Relaxed crystal structures

KBi2FeO6 (R3), relaxed in r2SCAN:
{"group": "R3", "cell": {"a": 5.701, "c": 14.442}, "sites": [["Fe", "3a", 0, 0, 0.01], ["Bi", "3a", 0, 0, 0.5167], ["Bi", "3a", 0, 0, 0.2975], ["K", "3a", 0, 0, 0.7662], ["O", "9b", 0.432, 0.0112, 0.2615], ["O", "9b", 0.5441, 1.0148, 0.7451]]}

KBiFeSbO6 (R3), relaxed in r2SCAN:
{"group": "R3", "cell": {"a": 5.616, "c": 13.868}, "sites": [["Fe", "3a", 0, 0, 0.01], ["Sb", "3a", 0, 0, 0.5132], ["Bi", "3a", 0, 0, 0.2902], ["K", "3a", 0, 0, 0.7632], ["O", "9b", 0.4341, -0.0035, 0.2572], ["O", "9b", 0.5434, 1.022, 0.7489]]}

KBi2FeO6 (R3), relaxed in HSE06:
{"group": "R3", "cell": {"a": 5.701, "c": 14.344}, "sites": [["Fe", "3a", 0, 0, 0.01], ["Bi", "3a", 0, 0, 0.5166], ["Bi", "3a", 0, 0, 0.2983], ["K", "3a", 0, 0, 0.7663], ["O", "9b", 0.4308, 0.0067, 0.2603], ["O", "9b", 0.5464, 0.0199, 0.7456]]}

KBi2FeO6 (P21), relaxed in r2SCAN:
{"group": "P2_1", "cell": {"a": 5.684, "b": 5.765, "c": 8.2, "beta": 89.63}, "sites": [["Bi", "2a", 0.7673, 0.07, 0.0154], ["K", "2a", 0.7551, -0.0173, 0.5031], ["Fe", "2a", 0.2476, 0.0047, 0.7435], ["Bi", "2a", 0.7428, 0.4917, 0.7413], ["O", "2a", 0.8144, 0.4568, 0.0037], ["O", "2a", 0.7209, 0.497, 0.4874], ["O", "2a", 0.4627, 0.2565, 0.793], ["O", "2a", 0.0465, 0.6979, 0.7534], ["O", "2a", 0.9626, 0.1896, 0.7536], ["O", "2a", 0.5053, 0.7614, 0.7969]]}

Tl3FeO6 (Ia-3), relaxed in r2SCAN:
{"group": "Ia-3", "cell": {"a": 10.301}, "sites": [["Fe", "8b", 0.25, 0.25, 0.25], ["Tl", "24d", 0.4653, 0, 0.25], ["O", "48e", 0.3775, 0.1675, 0.3792]]}

K2BiFeO6 (Fm-3m), relaxed in r2SCAN:
{"group": "Fm-3m", "cell": {"a": 7.981}, "sites": [["Fe", "4a", 0, 0, 0], ["Bi", "4b", 0.5, 0.5, 0.5], ["K", "8c", 0.25, 0.25, 0.25], ["O", "24e", 0.2348, 0, 0]]}

K3FeTe2O9 (P63/mmc), relaxed in r2SCAN:
{"group": "P6_3/mmc", "cell": {"a": 5.722, "c": 13.951}, "sites": [["K", "2b", 0, 0, 0.25], ["K", "4f", "1/3", "2/3", 0.9016], ["Fe", "2a", 0, 0, 0], ["Te", "4f", "1/3", "2/3", 0.1485], ["O", "6h", 0.4786, 0.9572, 0.25], ["O", "12k", 0.1688, 0.3376, 0.082]]}

K3FeTe2O9 (R-3m), relaxed in r2SCAN:
{"group": "R-3m", "cell": {"a": 5.697, "c": 42.748}, "sites": [["Te", "3a", 0, 0, 0], ["Te", "6c", 0, 0, 0.0655], ["Te", "3b", 0, 0, 0.5], ["Fe", "6c", 0, 0, 0.2153], ["K", "6c", 0, 0, 0.1411], ["K", "6c", 0, 0, 0.4183], ["K", "6c", 0, 0, 0.3018], ["O", "18h", 0.1478, 0.8522, 0.0297], ["O", "18h", 0.8333, 0.1667, 0.0851], ["O", "18h", 0.4949, 0.5051, 0.1404]]}

K4FeTe3O12 (R-3m), relaxed in r2SCAN:
{"group": "R-3m", "cell": {"a": 5.736, "c": 56.609}, "sites": [["K", "6c", 0, 0, 0.0613], ["K", "6c", 0, 0, 0.1393], ["K", "6c", 0, 0, 0.3139], ["K", "6c", 0, 0, 0.433], ["Fe", "6c", 0, 0, 0.3698], ["Te", "3a", 0, 0, 0], ["Te", "3b", 0, 0, 0.5], ["Te", "6c", 0, 0, 0.2068], ["Te", "6c", 0, 0, 0.2569], ["O", "18h", 0.1459, 0.8541, 0.7699], ["O", "18h", 0.1613, 0.8387, 0.0198], ["O", "18h", 0.161, 0.839, 0.1883], ["O", "18h", 0.1654, 0.8346, 0.272]]}

K3FeTe2O9 (P63/mmc), relaxed in HSE06:
{"group": "P6_3/mmc", "cell": {"a": 5.731, "c": 13.899}, "sites": [["K", "2b", 0, 0, 0.25], ["K", "4f", "1/3", "2/3", 0.9008], ["Fe", "2a", 0, 0, 0], ["Te", "4f", "1/3", "2/3", 0.1486], ["O", "6h", 0.4768, 0.9536, 0.25], ["O", "12k", 0.17, 0.34, 0.0822]]}

K4FeTe3O12 (R3m), relaxed in r2SCAN:
{"group": "R3m", "cell": {"a": 5.827, "c": 29.088}, "sites": [["K", "3a", 0, 0, 0], ["K", "3a", 0, 0, 0.1544], ["K", "3a", 0, 0, 0.4061], ["K", "3a", 0, 0, 0.5624], ["Fe", "3a", 0, 0, 0.2802], ["Te", "3a", 0, 0, 0.6811], ["Te", "3a", 0, 0, 0.7809], ["Te", "3a", 0, 0, 0.8774], ["O", "9b", 0.1511, 0.8489, 0.7418], ["O", "9b", 0.1638, 0.8362, 0.3191], ["O", "9b", 0.1639, 0.8361, 0.9072], ["O", "9b", 0.1897, 0.8103, 0.4936]]}

K4FeTe3O12 (R3m), relaxed in r2SCAN:
{"group": "R3m", "cell": {"a": 5.73, "c": 56.312}, "sites": [["Te", "3a", 0, 0, 0], ["Fe", "3a", 0, 0, 0.371], ["Te", "3a", 0, 0, 0.7423], ["Te", "3a", 0, 0, 0.7925], ["Fe", "3a", 0, 0, 0.4957], ["Te", "3a", 0, 0, 0.1993], ["Te", "3a", 0, 0, 0.2494], ["Te", "3a", 0, 0, 0.6256], ["K", "3a", 0, 0, 0.6853], ["K", "3a", 0, 0, 0.0621], ["K", "3a", 0, 0, 0.4336], ["K", "3a", 0, 0, 0.138], ["K", "3a", 0, 0, 0.8537], ["K", "3a", 0, 0, 0.5582], ["K", "3a", 0, 0, 0.9314], ["K", "3a", 0, 0, 0.3116], ["O", "9b", 0.163, 0.837, 0.0179], ["O", "9b", 0.5022, 0.4978, 0.0591], ["O", "9b", 0.8118, 0.1882, 0.1009], ["O", "9b", 0.5024, 0.4976, 0.1425], ["O", "9b", 0.1647, 0.8353, 0.183], ["O", "9b", 0.8545, 0.1455, 0.2246], ["O", "9b", 0.1616, 0.8384, 0.2668], ["O", "9b", 0.5068, 0.4932, 0.3112]]}

KFeGeO4 (P63), relaxed in r2SCAN:
{"group": "P6_3", "cell": {"a": 5.34, "c": 9.268}, "sites": [["K", "2a", 0, 0, 0.25], ["Fe", "2b", "1/3", "2/3", 0.0602], ["Ge", "2b", "1/3", "2/3", 0.4471], ["O", "2b", "1/3", "2/3", 0.2591], ["O", "6c", 0.6548, 0.0152, 1.0041]]}

K3FeTe2O9 (P-1), relaxed in r2SCAN:
{"group": "P-1", "cell": {"a": 9.502, "b": 9.61, "c": 9.569, "alpha": 89.84, "beta": 89.95, "gamma": 89.95}, "sites": [["K", "1a", 0, 0, 0], ["K", "1e", 0.5, 0.5, 0], ["K", "1f", 0.5, 0, 0.5], ["K", "1g", 0, 0.5, 0.5], ["K", "2i", 0.5959, 0.6006, 0.5984], ["K", "2i", 0.9113, 0.8985, 0.5918], ["K", "2i", 0.9063, 0.6027, 0.9105], ["K", "2i", 0.5838, 0.896, 0.9026], ["Fe", "2i", 0.911, 0.7627, 0.2507], ["Te", "2i", 0.6024, 0.7535, 0.2506], ["Fe", "2i", 0.2442, 0.9179, 0.7502], ["Te", "2i", 0.2493, 0.5994, 0.7511], ["Te", "2i", 0.7522, 0.2473, 0.9084], ["Te", "2i", 0.7527, 0.2479, 0.5902], ["O", "2i", 0.1153, 0.7463, 0.7506], ["O", "2i", 0.3938, 0.7334, 0.7529], ["O", "2i", 0.7471, 0.1154, 0.7493], ["O", "2i", 0.7481, 0.3838, 0.749], ["O", "2i", 0.7407, 0.7478, 0.1083], ["O", "2i", 0.7409, 0.7493, 0.3928], ["O", "2i", 0.736, 0.0988, 0.0329], ["O", "2i", 0.7478, 0.0997, 0.4658], ["O", "2i", 0.7494, 0.4046, 0.035], ["O", "2i", 0.7406, 0.4048, 0.4625], ["O", "2i", 0.0993, 0.0435, 0.7455], ["O", "2i", 0.1066, 0.4665, 0.7553], ["O", "2i", 0.4102, 0.0489, 0.7537], ["O", "2i", 0.4038, 0.4573, 0.7459], ["O", "2i", 0.0496, 0.7453, 0.0947], ["O", "2i", 0.4567, 0.7448, 0.1015], ["O", "2i", 0.0492, 0.7473, 0.4062], ["O", "2i", 0.4568, 0.7418, 0.4011]]}

K3FeTe2O9 (P-1), relaxed in r2SCAN:
{"group": "P-1", "cell": {"a": 16.057, "b": 5.333, "c": 6.802, "alpha": 66.89, "beta": 113.02, "gamma": 119.91}, "sites": [["Fe", "2i", 0.2152, 0.3248, 0.9933], ["Te", "2i", 0.5599, 0.3464, 0.987], ["Te", "2i", 0.8848, 0.3358, 0.9881], ["K", "2i", 0.2759, 0.1193, 0.5695], ["K", "2i", 0.6261, 0.1594, 0.578], ["K", "2i", 0.9564, 0.1474, 0.5774], ["O", "2i", 0.0166, 0.3218, 0.1735], ["O", "2i", 0.3651, 0.352, 0.2094], ["O", "2i", 0.6795, 0.3352, 0.1822], ["O", "2i", 0.216, 0.522, 0.195], ["O", "2i", 0.5593, 0.5648, 0.1718], ["O", "2i", 0.8915, 0.5306, 0.1828], ["O", "2i", 0.152, 0.9148, 0.1956], ["O", "2i", 0.4853, 0.9569, 0.1767], ["O", "2i", 0.8233, 0.957, 0.1794]]}
